Relaxed structures from a DFT study of these cases:
- solid Rh(acac)3; molecular crystal, 4 formula units per primitive cell, hypothetical packing copied from the Cr analogue
- gaseous Rh(acac)3; 4 formula units per primitive cell, hypothetical packing copied from the Cr analogue

They can include metastable forms, forms that only their symmetry keeps from distorting, and reference structures, such as a clean host or a free molecule. Many lattices were held, and may come from another functional.

The crystal (RhC15H21O6), relaxed in rev-vdW-DF2 with the lattice free:
{"group": "P2_1/c", "cell": {"a": 13.555, "b": 7.379, "c": 16.188, "beta": 99.17}, "sites": [["C", "4e", 0.041, 0.707, 0.5878], ["C", "4e", 0.0593, 0.2082, 0.4418], ["C", "4e", 0.0747, 0.0262, 0.4215], ["C", "4e", 0.1379, 0.1585, 0.7573], ["C", "4e", 0.1628, 0.5752, 0.9407], ["C", "4e", 0.1664, 0.7347, 0.4075], ["C", "4e", 0.1911, 0.2436, 0.6922], ["C", "4e", 0.2247, 0.0764, 0.204], ["C", "4e", 0.2697, 0.5315, 0.6491], ["C", "4e", 0.2978, 0.7249, 0.6715], ["C", "4e", 0.4073, 0.1846, 0.9246], ["C", "4e", 0.4293, 0.6318, 0.8771], ["C", "4e", 0.4312, 0.1203, 0.8416], ["C", "4e", 0.4768, 0.1833, 0.565], ["C", "4e", 0.4852, 0.241, 0.9868], ["H", "4e", 0.01, 0.5444, 0.8874], ["H", "4e", 0.0381, 0.6293, 0.6458], ["H", "4e", 0.0606, 0.6097, 0.5415], ["H", "4e", 0.0699, 0.2367, 0.7628], ["H", "4e", 0.0911, 0.6793, 0.3874], ["H", "4e", 0.0995, 0.6893, 0.1014], ["H", "4e", 0.117, 0.0181, 0.7399], ["H", "4e", 0.1856, 0.1608, 0.8192], ["H", "4e", 0.2063, 0.7356, 0.3531], ["H", "4e", 0.2085, 0.6449, 0.4547], ["H", "4e", 0.2116, 0.0125, 0.2622], ["H", "4e", 0.2572, 0.7225, 0.22], ["H", "4e", 0.283, 0.6881, 0.1158], ["H", "4e", 0.3693, 0.0389, 0.8085], ["H", "4e", 0.3747, 0.569, 0.9116], ["H", "4e", 0.3785, 0.7337, 0.6953], ["H", "4e", 0.3948, 0.7448, 0.347], ["H", "4e", 0.439, 0.727, 0.5275], ["H", "4e", 0.4403, 0.2379, 0.8012], ["H", "4e", 0.4472, 0.5405, 0.828], ["H", "4e", 0.499, 0.5416, 0.6499], ["O", "4e", 0.1248, 0.1836, 0.9818], ["O", "4e", 0.2, 0.1404, 0.6295], ["O", "4e", 0.2453, 0.521, 0.9851], ["O", "4e", 0.2903, 0.018, 0.0772], ["O", "4e", 0.313, 0.1861, 0.9294], ["O", "4e", 0.3953, 0.1546, 0.5947], ["Rh", "4e", 0.2619, 0.2306, 0.5328]]}
